Relaxed structures from a DFT study of these cases:
- an O vacancy near the interface of amorphous SiO2 on amorphous InGaZnO4 (model 2)
- an O vacancy with added NH near the interface of amorphous SiO2 on amorphous InGaZnO4 (model 2)

They can include metastable forms and reference structures, such as a clean host or a free molecule. Learned potentials proposed many of the starting structures, and made any amorphous part.

A periodic cell (Ga20HIn20NO149Si35Zn20), relaxed in r2SCAN:
246
Lattice="11 0 0 0 11 0 0 0 26.7144" pbc="T T T"
In 8.415 5.802 0.106
In 10.994 9.026 0.059
Zn 9.024 1.148 0.23
O 6.987 1.459 0.155
O 3.522 9.042 0.159
O 7.242 3.964 0.545
Zn 10.724 3.506 0.616
O 6.716 6.92 0.749
O 6.792 9.494 0.908
Zn 5.9 0.189 0.996
O 9.742 10.532 0.987
Ga 2.543 10.511 1.106
Zn 2.664 7.554 1.244
O 9.725 7.786 1.275
Zn 2.351 2.536 1.724
O 3.959 6.228 1.685
O 4.227 0.043 1.794
O 9.536 2.395 1.785
O 1.434 9.168 1.814
O 1.018 4.062 2.017
O 9.085 5.317 2.095
O 1.62 0.836 2.158
Zn 10.711 6.548 2.345
In 8.487 9.213 2.257
Zn 10.559 0.711 2.444
In 7.889 3.426 2.576
In 5.72 6.651 2.588
O 1.489 6.825 2.941
O 3.535 3.311 2.958
In 2.836 5.228 3.179
O 6.599 1.979 3.342
O 7.469 7.63 3.454
Ga 4.56 10.249 3.46
O 8.936 10.796 3.532
O 6.749 5.057 3.637
Ga 1.628 8.583 3.635
O 3.534 8.74 3.698
In 0.056 3.589 3.794
Ga 8.49 5.973 3.828
O 6.359 10.169 3.756
Zn 4.817 2.377 4.009
O 0.151 1.618 4.245
Zn 1.911 0.816 4.26
Ga 7.355 0.647 4.413
O 9.136 4.054 4.384
O 4.436 6.247 4.412
O 10.067 6.736 4.404
O 3.854 0.613 4.482
O 0.914 10.002 4.62
Zn 10.077 0.071 5.149
O 1.547 4.625 5.06
Zn 6.882 8.669 5.115
Ga 5.724 5.133 5.322
Ga 3.72 7.704 5.449
O 1.796 7.776 5.538
O 8.615 1.315 5.636
O 4.567 3.627 5.584
O 5.021 9.005 5.964
Ga 2.764 3.591 6.118
In 0.261 6.331 6.076
O 6.65 6.731 6.12
O 8.31 9.556 6.097
O 6.159 0.96 6.222
O 2.365 1.771 6.277
In 9 3.219 6.377
O 7.033 4.221 6.4
In 4.284 0.077 6.508
Ga 1.091 9.47 6.466
O 10.974 10.95 6.932
O 3.974 6.655 7.025
O 9.547 5.295 7.055
Zn 6.126 2.685 7.247
Zn 7.83 0.376 7.284
O 10.881 2.993 7.314
Ga 7.738 5.791 7.307
O 2.684 9.879 7.273
Ga 0.882 1.464 7.407
Zn 5.561 7.731 7.482
O 10.875 8.314 7.459
Ga 9.059 8.851 7.581
O 2.804 4.086 7.876
O 8.028 2.259 8.118
O 1.07 6.079 8.126
Ga 2.962 5.918 8.346
O 8.265 7.382 8.355
Zn 10.929 4.51 8.499
O 4.425 0.61 8.583
O 8.35 10.119 8.784
Zn 3.32 2.485 8.87
O 5.39 3.077 8.979
O 5.426 8.709 9.049
O 1.638 1.435 9.087
O 7.143 5.284 9.051
Ga 0.657 7.786 9.218
In 3.559 9.696 9.169
O 2.553 7.741 9.549
Ga 8.602 2.68 9.798
O 4.116 5.729 9.822
Ga 8.682 6.161 9.8
Ga 5.629 4.648 9.918
O 9.501 4.373 10.019
Zn 9.793 10.592 10.032
O 9.976 1.512 10.146
O 0.387 9.478 10.118
O 10.422 6.859 10.25
In 7.01 8.934 10.327
In 5.321 1.366 10.389
Ga 0.693 2.025 10.537
O 3.697 2.594 10.841
O 1.141 3.829 10.807
O 3.455 10.561 11.044
O 7.351 2.139 11.086
Ga 3.677 7.07 11.143
O 7.926 7.115 11.2
O 6.061 10.623 11.294
Zn 10.89 5.137 11.433
O 8.693 9.751 11.526
Ga 2.822 3.897 11.687
O 5.878 4.727 11.74
In 1.544 10.117 11.74
O 5.307 7.855 11.85
O 0.929 1.114 12.1
O 2.963 5.685 12.261
In 9.64 8.015 12.306
O 2.704 8.265 12.297
In 7.568 0.384 12.482
Zn 7.006 3.408 12.676
In 4.388 9.653 12.741
H 8.839 5.085 12.793
In 6.681 6.402 12.807
O 10.772 6.341 12.866
Zn 1.463 7.096 13.253
O 0.308 9.075 13.335
O 6.196 1.87 13.5
O 2.686 3.394 13.454
N 8.166 4.778 13.495
O 10.367 3.328 13.797
O 8.138 7.716 13.84
O 2.445 10.507 13.803
O 8.931 0.636 13.891
In 1.001 2.108 13.916
O 5.636 10.493 14.144
In 3.47 5.091 14.295
O 5.258 6.274 14.434
Si 1.146 9.885 14.509
Si 9.237 4.04 14.681
Si 5.64 0.997 14.76
O 0.173 0.093 15.017
O 2.181 6.532 15.114
Si 9.533 10.989 15.203
O 4.191 1.521 15.268
Si 8.172 8.135 15.404
O 8.189 3.102 15.514
O 9.029 9.491 15.504
Si 5.304 7.278 15.741
O 4.03 8.28 15.663
O 1.696 2.473 15.766
O 6.603 8.194 15.844
O 1.443 8.944 15.781
O 9.935 4.939 15.872
O 6.622 1.101 16.06
Si 2.528 7.798 16.091
Si 3.216 2.419 16.17
O 3.929 3.995 16.175
O 9.225 0.865 16.515
Si 7.967 1.873 16.534
O 8.824 7.148 16.481
O 5.107 6.252 16.981
Si 9.424 5.81 17.133
Si 4.675 4.772 17.453
O 3.222 1.975 17.713
O 2.542 7.538 17.669
O 5.94 3.932 17.912
O 8.297 5.041 18.004
O 7.934 2.39 18.064
O 10.571 6.241 18.192
O 0.779 0.804 18.424
Si 7.415 3.822 18.576
O 3.637 4.862 18.662
Si 2.049 1.797 18.805
Si 2.587 7.944 19.236
O 1.416 3.21 19.272
O 9.888 9.798 19.27
O 3.003 9.482 19.487
Si 10.873 0.08 19.574
Si 10.868 6.581 19.753
O 1.147 7.559 19.837
O 2.906 1.11 20.002
O 3.668 7.067 20.037
O 7.377 3.847 20.186
Si 3.807 5.473 20.163
O 9.935 1.163 20.357
O 0.133 5.167 20.525
O 9.699 7.455 20.476
Si 9.301 9.02 20.618
Si 2.567 10.633 20.553
Si 1.27 4.013 20.672
O 5.27 5.248 20.733
O 0.97 10.539 20.652
O 2.664 4.763 21.048
O 7.706 9.085 20.968
Si 6.486 4.447 21.399
Si 9.397 0.623 21.798
O 0.999 2.884 21.799
O 9.826 10.012 21.849
O 7.774 0.572 21.901
O 3.196 10.505 22.006
Si 7.247 10.044 22.227
O 5.839 3.248 22.263
O 7.326 5.471 22.29
O 5.656 9.901 22.326
O 10.041 1.546 22.951
Si 4.407 10.62 23.044
Si 0.471 2.281 23.192
O 4.881 1.109 23.436
O 9.617 4.999 23.418
O 8.799 7.418 23.373
Si 8.256 5.89 23.54
Si 5.3 2.644 23.638
O 7.849 9.758 23.715
O 1.388 1.225 24.033
O 3.943 3.377 24.2
O 0.481 3.493 24.245
O 0.938 6.019 24.289
Si 8.869 8.683 24.384
O 3.888 9.912 24.389
Si 10.778 4.904 24.512
O 6.461 2.853 24.762
O 3.217 7.347 24.816
O 10.315 9.173 24.834
O 7.562 5.653 24.95
Si 2.053 6.379 25.405
Si 4 8.657 25.385
O 5.582 8.321 25.456
Si 1.21 1.265 25.66
Si 3.458 3.53 25.733
O 8.16 8.211 25.795
O 2.743 4.963 25.934
O 10.24 4.915 26.063
O 10.788 1.827 26.198
O 2.381 2.361 26.265
O 1.539 10.805 26.263
Si 6.371 2.923 26.384
O 1.298 7.154 26.606
Si 6.738 8.264 26.551
O 4.761 3.185 26.682

A periodic cell (Ga20HIn20NO149Si35Zn20, charge +2), relaxed in r2SCAN:
246
Lattice="11 0 0 0 11 0 0 0 26.7144" pbc="T T T"
In 0 9.031 0.031
In 8.439 5.849 0.113
Zn 9.032 1.165 0.225
O 7.003 1.496 0.173
O 3.525 9.048 0.154
Zn 10.745 3.521 0.587
O 7.247 4.003 0.558
O 6.717 6.945 0.749
O 6.775 9.512 0.905
Zn 5.888 0.21 0.952
O 9.743 10.535 0.97
Ga 2.544 10.511 1.09
Zn 2.67 7.562 1.234
O 9.726 7.775 1.244
Zn 2.37 2.533 1.713
O 3.951 6.233 1.704
O 4.227 0.053 1.782
O 9.581 2.423 1.821
O 1.439 9.17 1.814
O 1.043 4.077 2
O 9.099 5.332 2.11
O 1.616 0.836 2.154
In 8.486 9.205 2.213
Zn 10.717 6.56 2.332
Zn 10.571 0.693 2.421
In 7.894 3.45 2.558
In 5.722 6.659 2.579
O 3.479 3.286 3.043
O 1.475 6.826 2.974
In 2.816 5.224 3.167
O 6.605 1.995 3.319
O 7.468 7.643 3.446
Ga 4.556 10.248 3.438
O 8.944 10.777 3.508
O 6.751 5.071 3.639
Ga 1.627 8.588 3.626
In 0.021 3.547 3.717
O 3.53 8.739 3.719
Ga 8.497 5.997 3.825
O 6.348 10.173 3.777
Zn 4.832 2.364 4.006
Zn 1.91 0.802 4.224
Ga 7.383 0.648 4.336
O 0.156 1.604 4.273
O 9.145 4.071 4.391
O 4.419 6.23 4.44
O 10.05 6.774 4.439
O 3.843 0.61 4.466
O 0.917 9.983 4.639
Zn 10.077 0.053 5.129
O 1.515 4.602 5.074
Zn 6.886 8.68 5.106
Ga 5.737 5.134 5.308
Ga 3.714 7.692 5.457
O 8.602 1.312 5.595
O 4.595 3.606 5.622
O 1.791 7.756 5.587
In 0.282 6.274 6.048
O 5.005 8.999 5.983
Ga 2.762 3.555 6.064
O 6.651 6.764 6.111
O 8.309 9.573 6.116
O 6.121 0.984 6.226
O 2.356 1.748 6.299
In 8.996 3.21 6.35
O 7.054 4.256 6.406
In 4.274 0.072 6.476
Ga 1.101 9.439 6.478
O 10.94 10.904 6.94
O 9.579 5.289 7.077
O 3.954 6.667 7.086
Zn 7.782 0.366 7.21
Zn 6.077 2.723 7.205
Ga 7.772 5.838 7.262
O 2.673 9.914 7.29
Ga 0.843 1.435 7.378
O 10.829 2.957 7.391
Zn 5.558 7.732 7.478
O 10.924 8.317 7.568
Ga 9.126 8.897 7.572
O 2.798 4.024 7.848
O 7.977 2.229 8.065
O 1.09 6.047 8.239
Ga 2.976 5.805 8.331
O 8.361 7.405 8.327
Zn 10.886 4.5 8.542
O 4.412 0.672 8.584
Zn 3.272 2.409 8.8
O 8.343 10.144 8.784
O 5.45 3.139 9.005
O 7.047 5.459 9.004
O 5.384 8.739 9.033
O 1.59 1.362 9.08
In 3.555 9.765 9.159
Ga 0.604 7.673 9.287
Ga 8.54 2.641 9.724
O 2.477 7.881 9.698
Ga 8.635 6.184 9.776
Ga 5.653 4.704 9.926
O 4.048 5.696 9.91
O 9.346 4.355 9.996
O 9.939 1.537 10.135
Zn 9.711 10.655 10.088
In 7.012 9.078 10.2
In 5.301 1.478 10.365
O 10.396 6.724 10.412
O 0.073 9.261 10.4
Ga 0.663 2.035 10.489
O 3.614 2.687 10.767
O 0.961 3.846 10.894
O 3.343 10.629 11.039
O 7.344 2.086 11.069
Ga 3.567 7.159 11.129
O 7.895 7.267 11.111
O 5.959 10.684 11.259
Ga 2.714 4.019 11.57
O 8.57 9.837 11.583
O 6.229 4.763 11.745
Zn 10.428 4.811 11.694
In 1.476 10.074 11.714
O 5.21 7.944 11.775
O 0.835 1.058 12.022
In 9.71 8.106 12.072
O 2.897 5.774 12.282
O 2.721 8.386 12.425
In 7.441 0.389 12.54
Zn 7.341 3.382 12.6
In 6.571 6.617 12.622
In 4.394 9.767 12.655
O 10.853 6.344 12.99
N 9.188 4.038 13.244
O 2.76 3.404 13.319
Zn 1.589 7.143 13.345
O 0.271 9.051 13.34
O 6.228 2.084 13.558
In 1.46 1.805 13.805
H 10.428 6.129 13.832
O 8.282 7.298 13.767
O 10.374 2.968 13.851
O 2.245 10.717 13.87
O 8.72 0.562 14.044
O 5.608 10.669 14.05
In 3.507 5.041 14.271
O 5.302 6.219 14.33
Si 1.023 9.886 14.548
Si 5.587 1.159 14.733
Si 9.476 3.77 14.948
O 0.02 0.013 15.133
O 4.082 1.599 15.173
O 2.229 6.479 15.152
Si 8.215 7.896 15.29
Si 9.395 10.823 15.264
O 9.083 9.238 15.35
O 1.675 2.619 15.64
Si 5.33 7.245 15.631
O 6.644 8.149 15.607
O 4.068 8.258 15.562
O 8.341 2.973 15.72
O 1.48 8.896 15.722
O 10.151 4.851 15.926
O 6.451 1.216 16.108
Si 2.587 7.788 16.087
Si 3.172 2.498 16.164
O 3.967 4.016 16.178
O 8.73 6.887 16.421
O 8.965 0.534 16.646
Si 7.873 1.714 16.676
O 5.17 6.258 16.895
Si 9.508 5.712 17.2
Si 4.743 4.8 17.449
O 3.138 1.991 17.667
O 2.636 7.598 17.663
O 6.037 3.993 17.886
O 8.501 4.809 18.052
O 7.841 2.242 18.189
O 10.607 6.319 18.191
O 0.737 0.845 18.412
Si 7.451 3.737 18.649
O 3.699 4.899 18.64
Si 2.004 1.826 18.812
Si 2.643 7.99 19.245
O 1.402 3.255 19.26
O 9.877 9.82 19.271
O 3.056 9.524 19.499
Si 10.859 0.099 19.58
Si 10.909 6.638 19.776
O 1.191 7.607 19.812
O 2.897 1.15 19.977
O 3.709 7.09 20.034
O 7.39 3.828 20.24
Si 3.842 5.496 20.16
O 9.936 1.192 20.361
O 0.161 5.215 20.52
O 9.73 7.493 20.487
Si 9.302 9.052 20.634
O 0.983 10.553 20.622
Si 2.58 10.674 20.554
Si 1.283 4.046 20.677
O 5.304 5.256 20.714
O 2.69 4.781 21.022
O 7.709 9.105 20.975
Si 6.487 4.454 21.438
Si 9.393 0.655 21.806
O 1.008 2.919 21.799
O 9.838 10.048 21.85
O 7.771 0.597 21.895
O 3.196 10.582 22.01
Si 7.237 10.071 22.227
O 5.814 3.262 22.282
O 7.32 5.487 22.313
O 5.646 9.926 22.317
O 10.042 1.582 22.95
Si 4.407 10.645 23.054
Si 0.475 2.308 23.194
O 9.619 5.027 23.419
O 8.79 7.446 23.369
O 4.902 1.115 23.485
Si 8.259 5.917 23.554
Si 5.297 2.658 23.666
O 7.844 9.791 23.713
O 1.391 1.247 24.032
O 3.935 3.386 24.22
O 0.483 3.514 24.252
O 0.943 6.037 24.286
Si 8.863 8.712 24.379
O 3.868 9.913 24.378
Si 10.78 4.927 24.511
O 6.463 2.893 24.779
O 3.222 7.345 24.819
O 10.314 9.197 24.818
O 7.574 5.684 24.968
Si 2.053 6.385 25.407
O 5.581 8.337 25.442
Si 3.997 8.662 25.374
Si 1.21 1.274 25.657
Si 3.457 3.543 25.751
O 8.159 8.249 25.797
O 2.732 4.971 25.955
O 10.248 4.939 26.066
O 10.79 1.837 26.202
O 2.384 2.365 26.282
O 1.534 10.81 26.258
Si 6.375 2.959 26.398
Si 6.73 8.283 26.541
O 1.299 7.164 26.61
O 4.761 3.204 26.706

A periodic cell (Ga20HIn20NO149Si35Zn20, charge +3, net moment 1 μB), relaxed in r2SCAN:
246
Lattice="11 0 0 0 11 0 0 0 26.7144" pbc="T T T"
O 4.726 3.202 0.049
In 8.391 5.819 0.062
In 0.032 9.062 0.051
O 3.526 9.098 0.109
Zn 9.016 1.246 0.226
O 6.997 1.519 0.233
Zn 10.753 3.563 0.584
O 7.21 4.024 0.597
O 6.681 6.945 0.731
Zn 5.866 0.185 0.886
O 6.799 9.521 0.883
O 9.757 10.632 1.039
Ga 2.559 10.539 1.079
Zn 2.696 7.6 1.208
O 9.755 7.909 1.31
Zn 2.348 2.566 1.711
O 3.95 6.25 1.694
O 4.232 0.087 1.78
O 9.585 2.471 1.823
O 1.48 9.201 1.815
O 1.043 4.11 2.001
O 9.102 5.404 2.077
O 1.617 0.861 2.176
Zn 10.725 6.624 2.322
In 8.45 9.256 2.251
Zn 10.57 0.753 2.467
In 7.91 3.496 2.575
In 5.718 6.678 2.572
O 1.487 6.871 2.962
O 3.411 3.288 3.106
In 2.805 5.261 3.146
O 6.628 2.078 3.398
O 7.461 7.682 3.431
Ga 4.611 10.275 3.425
O 9.007 10.868 3.497
O 6.774 5.12 3.645
Ga 1.687 8.624 3.624
In 0.051 3.613 3.745
O 3.601 8.758 3.696
Ga 8.512 6.051 3.808
O 6.423 10.235 3.756
Zn 4.828 2.401 3.992
O 0.136 1.621 4.196
Zn 1.954 0.864 4.267
Ga 7.353 0.737 4.442
O 9.162 4.129 4.387
O 4.43 6.24 4.441
O 10.064 6.823 4.422
O 3.91 0.615 4.491
O 0.958 10.037 4.618
O 1.527 4.682 5.049
Zn 6.93 8.698 5.098
Zn 10.06 0.019 5.173
Ga 5.765 5.183 5.313
Ga 3.764 7.706 5.462
O 8.665 1.374 5.638
O 4.647 3.627 5.625
O 1.86 7.815 5.558
Ga 2.793 3.644 6.013
In 0.295 6.377 6.045
O 5.074 9.011 5.955
O 8.434 9.601 5.979
O 2.309 1.85 6.143
O 6.68 6.818 6.116
O 6.215 0.996 6.221
In 8.999 3.323 6.363
O 7.053 4.317 6.437
Ga 1.158 9.513 6.448
In 4.391 0.014 6.476
O 0.003 10.991 6.909
O 9.552 5.407 7.101
O 4.033 6.7 7.114
Zn 6.076 2.768 7.169
Zn 7.885 0.514 7.29
Ga 0.862 1.558 7.299
O 10.848 3.079 7.331
Ga 7.752 5.905 7.315
O 2.737 9.936 7.278
O 10.932 8.365 7.436
Zn 5.596 7.803 7.52
Ga 9.139 8.927 7.497
O 2.889 4.077 7.798
O 7.958 2.383 8.122
O 1.126 6.141 8.131
Ga 2.982 5.873 8.334
O 8.256 7.554 8.377
O 4.487 0.691 8.545
Zn 10.914 4.613 8.522
Zn 3.393 2.418 8.675
O 8.469 10.251 8.682
O 1.689 1.504 8.945
O 5.501 3.118 9.038
O 5.466 8.908 9.012
O 7.035 5.524 9.058
Ga 0.686 7.864 9.197
In 3.533 9.794 9.192
O 2.602 7.802 9.611
Ga 8.604 2.773 9.79
Ga 8.648 6.297 9.834
Zn 9.975 10.693 9.908
O 10.016 1.63 9.998
O 9.411 4.498 10.035
Ga 5.66 4.718 9.964
O 3.921 5.52 10.012
O 0.577 9.608 10.014
In 7.192 9.1 10.111
O 10.409 6.971 10.203
Ga 0.726 2.198 10.325
In 5.38 1.305 10.405
O 1.137 4.037 10.534
O 3.876 2.782 10.621
O 7.429 2.146 11.128
O 3.509 10.746 11.054
Ga 3.419 7.249 11.236
O 7.856 7.302 11.208
Ga 2.887 4.284 11.267
O 6.185 10.607 11.329
Zn 10.933 5.349 11.352
O 8.852 9.874 11.396
O 1.023 1.284 11.834
O 6.09 4.763 11.769
O 5.117 7.862 11.752
In 1.518 10.273 11.797
O 2.639 5.91 12.268
In 7.751 0.409 12.495
In 9.507 8.135 12.459
O 2.644 8.557 12.451
In 4.507 9.712 12.612
Zn 7.082 3.398 12.739
In 6.449 6.585 12.705
O 3.015 3.433 12.897
O 10.686 6.438 12.861
O 0.194 9.197 13.346
Zn 1.335 7.288 13.381
O 6.334 1.782 13.512
H 8.967 5.133 13.54
In 1.506 2.126 13.668
N 8.545 4.233 13.805
O 8.121 7.183 13.89
O 1.879 0.055 13.968
O 10.538 2.71 13.982
O 8.369 10.439 14.127
O 5.332 10.508 14.234
In 3.244 5.023 14.264
O 5.137 6.2 14.383
Si 0.81 10.051 14.644
Si 5.488 1.03 14.713
O 4.014 1.693 14.958
Si 9.568 3.413 15.027
O 2.116 6.589 15.096
O 2.071 3.421 15.266
O 10.645 10.845 15.407
Si 8.139 7.508 15.512
Si 9.129 10.272 15.524
O 4.031 8.274 15.624
Si 5.233 7.204 15.712
O 1.498 9.035 15.671
O 8.549 2.431 15.792
O 6.62 7.996 15.779
O 9.217 8.665 15.798
Si 3.295 2.678 16.021
O 6.237 1.243 16.131
O 10.241 4.459 16.071
Si 2.515 7.862 16.06
O 4.337 3.941 16.207
O 8.463 6.245 16.448
Si 7.713 1.425 16.764
O 8.44 10.991 16.782
O 5.049 6.288 17.016
O 2.75 1.922 17.293
Si 9.56 5.35 17.267
Si 4.929 4.763 17.502
O 2.477 7.607 17.628
O 6.345 4.184 17.9
O 10.535 6.28 18.155
O 0.559 0.801 18.344
O 7.657 1.997 18.262
O 8.869 4.35 18.312
Si 1.861 1.767 18.629
O 3.855 4.614 18.674
Si 7.559 3.535 18.751
O 1.337 3.187 19.189
Si 2.582 7.901 19.221
O 9.841 9.752 19.305
Si 10.791 0.056 19.578
O 3.046 9.407 19.557
O 2.89 1.061 19.655
Si 10.857 6.569 19.744
O 1.142 7.535 19.83
O 3.665 6.93 19.889
Si 3.846 5.357 20.13
O 7.346 3.647 20.328
O 9.872 1.137 20.381
Si 2.582 10.681 20.446
O 0.125 5.14 20.483
O 9.69 7.419 20.497
Si 1.242 3.966 20.614
O 0.983 10.589 20.583
Si 9.28 8.98 20.662
O 5.28 5.214 20.794
O 2.658 4.674 20.968
O 7.688 9.044 21.02
Si 6.469 4.385 21.469
Si 9.375 0.594 21.835
O 0.98 2.841 21.753
O 7.756 0.544 21.95
O 9.83 9.986 21.877
O 3.229 10.8 21.899
Si 7.201 10.024 22.246
O 5.79 3.221 22.35
O 7.338 5.446 22.288
O 5.607 9.915 22.311
O 10.039 1.527 22.972
Si 4.367 10.662 23.012
Si 0.468 2.273 23.169
O 9.624 4.992 23.404
O 8.837 7.41 23.395
Si 8.266 5.883 23.525
O 4.903 1.067 23.607
Si 5.276 2.624 23.724
O 7.787 9.722 23.742
O 1.385 1.232 24.044
O 0.498 3.497 24.22
O 3.912 3.361 24.264
O 0.943 6.03 24.3
O 3.752 9.835 24.252
Si 8.848 8.684 24.389
Si 10.787 4.906 24.489
O 6.436 2.89 24.839
O 7.547 5.646 24.927
O 3.251 7.294 24.868
O 10.265 9.252 24.872
Si 3.984 8.669 25.327
Si 2.044 6.371 25.428
O 5.584 8.416 25.422
Si 1.181 1.285 25.656
Si 3.431 3.534 25.785
O 8.166 8.176 25.811
O 10.233 4.936 26.044
O 2.691 4.952 26.003
O 10.767 1.865 26.204
O 2.359 2.352 26.315
O 1.487 10.824 26.286
Si 6.34 2.968 26.447
Si 6.724 8.283 26.524
O 1.292 7.181 26.62

A periodic cell (Ga20HIn20NO149Si35Zn20, charge +2, net moment 2 μB), relaxed in r2SCAN:
246
Lattice="11 0 0 0 11 0 0 0 26.7144" pbc="T T T"
O 4.731 3.197 0.021
In 8.381 5.77 0.038
In 0.034 9.06 0.069
Zn 9.011 1.225 0.218
O 6.983 1.479 0.197
O 3.552 9.076 0.163
Zn 10.742 3.545 0.587
O 7.221 3.978 0.556
O 6.718 6.917 0.737
Zn 5.876 0.158 0.917
O 6.817 9.496 0.888
O 9.747 10.619 1.037
Ga 2.565 10.541 1.097
Zn 2.688 7.588 1.232
O 9.772 7.902 1.327
Zn 2.341 2.573 1.703
O 3.962 6.239 1.678
O 4.238 0.086 1.796
O 9.562 2.445 1.79
O 1.464 9.21 1.817
O 1.025 4.11 1.999
O 9.093 5.381 2.054
O 1.621 0.867 2.171
Zn 10.732 6.584 2.307
In 8.466 9.238 2.269
Zn 10.578 0.757 2.459
In 7.909 3.476 2.565
In 5.723 6.672 2.567
O 1.499 6.867 2.938
O 3.44 3.304 3.05
In 2.827 5.264 3.159
O 6.615 2.065 3.382
O 7.465 7.671 3.436
Ga 4.605 10.275 3.449
O 9.025 10.861 3.492
O 6.772 5.104 3.623
Ga 1.657 8.621 3.624
O 3.574 8.769 3.687
O 6.426 10.232 3.74
In 0.074 3.622 3.771
Ga 8.512 6.029 3.791
Zn 4.817 2.412 3.993
O 0.139 1.629 4.199
Zn 1.945 0.866 4.274
O 9.16 4.104 4.362
O 4.441 6.261 4.413
O 10.077 6.786 4.392
O 3.905 0.627 4.492
Ga 7.318 0.737 4.46
O 0.933 10.04 4.614
O 1.543 4.681 5.049
Zn 6.918 8.695 5.102
Zn 10.06 0.019 5.17
Ga 5.754 5.174 5.297
Ga 3.753 7.73 5.438
O 1.835 7.816 5.531
O 8.658 1.348 5.622
O 4.618 3.647 5.602
O 5.063 9.041 5.934
O 8.439 9.59 5.963
Ga 2.786 3.636 6.054
In 0.285 6.375 6.05
O 6.662 6.799 6.098
O 6.21 1.004 6.218
O 2.325 1.832 6.164
In 9.016 3.297 6.347
O 7.064 4.294 6.386
Ga 1.142 9.508 6.447
In 4.354 0.071 6.501
O 10.996 10.992 6.907
O 9.565 5.376 7.058
O 3.995 6.715 7.053
Zn 6.108 2.777 7.214
Zn 7.873 0.508 7.301
Ga 0.886 1.537 7.339
O 10.886 3.067 7.283
Ga 7.759 5.876 7.276
O 2.723 9.929 7.262
O 10.921 8.357 7.426
Zn 5.576 7.785 7.486
Ga 9.123 8.919 7.495
O 2.841 4.106 7.821
O 8.027 2.366 8.092
O 1.102 6.135 8.147
Ga 2.986 5.91 8.331
O 8.277 7.504 8.314
Zn 10.939 4.57 8.492
O 4.449 0.697 8.562
O 8.421 10.216 8.686
Zn 3.364 2.518 8.816
O 1.673 1.493 8.995
O 5.477 3.129 9.001
O 7.089 5.452 9.017
O 5.452 8.876 8.98
Ga 0.668 7.844 9.198
In 3.546 9.795 9.176
O 2.567 7.824 9.585
Ga 8.607 2.772 9.775
Ga 8.652 6.277 9.773
Ga 5.641 4.717 9.909
O 4.048 5.695 9.887
Zn 9.89 10.684 9.943
O 9.997 1.608 10.013
O 9.453 4.486 9.995
O 0.462 9.565 10.028
O 10.391 6.976 10.249
In 7.105 9.117 10.156
In 5.329 1.439 10.405
Ga 0.715 2.113 10.418
O 1.118 3.941 10.675
O 3.708 2.699 10.783
O 3.428 10.671 11.048
O 7.43 2.209 11.133
Ga 3.519 7.16 11.14
O 7.857 7.277 11.136
O 6.113 10.698 11.278
Zn 10.864 5.231 11.369
O 8.767 9.854 11.434
Ga 2.799 4.037 11.562
O 6.059 4.785 11.735
O 5.165 7.934 11.721
In 1.494 10.17 11.755
O 0.894 1.163 11.936
O 2.865 5.79 12.263
In 9.585 8.06 12.296
O 2.645 8.409 12.392
In 7.674 0.452 12.463
In 6.476 6.611 12.636
In 4.42 9.721 12.63
Zn 7.061 3.446 12.733
O 10.711 6.356 12.859
O 2.724 3.432 13.3
Zn 1.397 7.147 13.305
O 0.204 9.111 13.31
O 6.288 1.856 13.532
H 8.93 5.244 13.508
In 1.303 1.927 13.827
N 8.473 4.368 13.794
O 8.12 7.346 13.804
O 10.429 2.852 13.885
O 2.053 10.841 13.89
O 5.42 10.508 14.164
O 8.423 10.86 14.191
In 3.402 5.06 14.311
O 5.24 6.228 14.363
Si 0.903 9.934 14.572
Si 5.55 1.009 14.738
Si 9.511 3.533 14.985
O 4.092 1.626 15.11
O 2.145 6.517 15.099
O 10.824 10.91 15.261
Si 8.162 7.681 15.414
Si 9.267 10.462 15.465
O 4.033 8.248 15.592
O 1.706 2.653 15.679
Si 5.286 7.233 15.688
O 9.233 8.846 15.673
O 1.46 8.931 15.689
O 8.494 2.576 15.777
O 6.63 8.091 15.763
O 6.369 1.104 16.131
O 10.203 4.548 16.05
Si 2.53 7.8 16.05
Si 3.199 2.469 16.151
O 3.979 3.997 16.18
O 8.519 6.43 16.349
O 8.739 0.159 16.815
Si 7.809 1.471 16.75
O 5.093 6.245 16.944
Si 9.496 5.458 17.206
Si 4.767 4.751 17.447
O 3.175 1.912 17.647
O 2.54 7.558 17.623
O 6.107 3.981 17.805
O 7.714 2.048 18.248
O 8.621 4.545 18.189
O 10.499 6.299 18.15
O 0.741 0.8 18.418
Si 7.431 3.578 18.661
O 3.763 4.774 18.681
Si 2.029 1.775 18.783
O 1.429 3.205 19.237
Si 2.577 7.943 19.198
O 9.882 9.781 19.299
O 2.998 9.475 19.471
Si 10.858 0.068 19.587
Si 10.848 6.589 19.725
O 1.131 7.561 19.78
O 2.904 1.099 19.967
O 3.658 7.046 19.966
O 7.263 3.707 20.243
Si 3.83 5.464 20.156
O 9.926 1.154 20.373
O 0.133 5.162 20.46
O 9.698 7.446 20.495
Si 2.567 10.627 20.537
Si 1.272 4.013 20.636
Si 9.3 9.011 20.649
O 0.97 10.539 20.651
O 5.277 5.307 20.785
O 2.663 4.765 21.015
O 7.707 9.076 21.004
Si 6.461 4.449 21.431
Si 9.402 0.619 21.822
O 0.998 2.898 21.78
O 7.781 0.57 21.945
O 9.83 10.007 21.88
O 3.194 10.512 21.992
O 7.388 5.472 22.233
O 5.783 3.303 22.331
O 5.651 9.915 22.345
Si 7.242 10.044 22.251
O 10.057 1.554 22.963
Si 4.391 10.631 23.04
Si 0.486 2.295 23.179
O 9.648 4.996 23.394
O 8.861 7.416 23.387
O 4.844 1.12 23.454
Si 8.289 5.889 23.499
Si 5.255 2.651 23.675
O 7.828 9.735 23.746
O 1.4 1.239 24.038
O 3.903 3.384 24.246
O 0.515 3.505 24.244
O 0.95 6.043 24.298
Si 8.877 8.684 24.393
O 3.867 9.917 24.385
Si 10.801 4.915 24.492
O 6.418 2.843 24.802
O 7.551 5.633 24.888
O 3.236 7.345 24.853
O 10.294 9.245 24.879
Si 2.053 6.394 25.424
O 5.6 8.348 25.448
Si 4.014 8.671 25.38
Si 1.195 1.282 25.654
Si 3.433 3.548 25.771
O 8.189 8.16 25.804
O 10.24 4.935 26.042
O 2.715 4.977 25.987
O 10.773 1.847 26.193
O 2.356 2.373 26.302
O 1.52 10.825 26.282
Si 6.336 2.93 26.413
Si 6.755 8.256 26.535
O 1.296 7.185 26.621
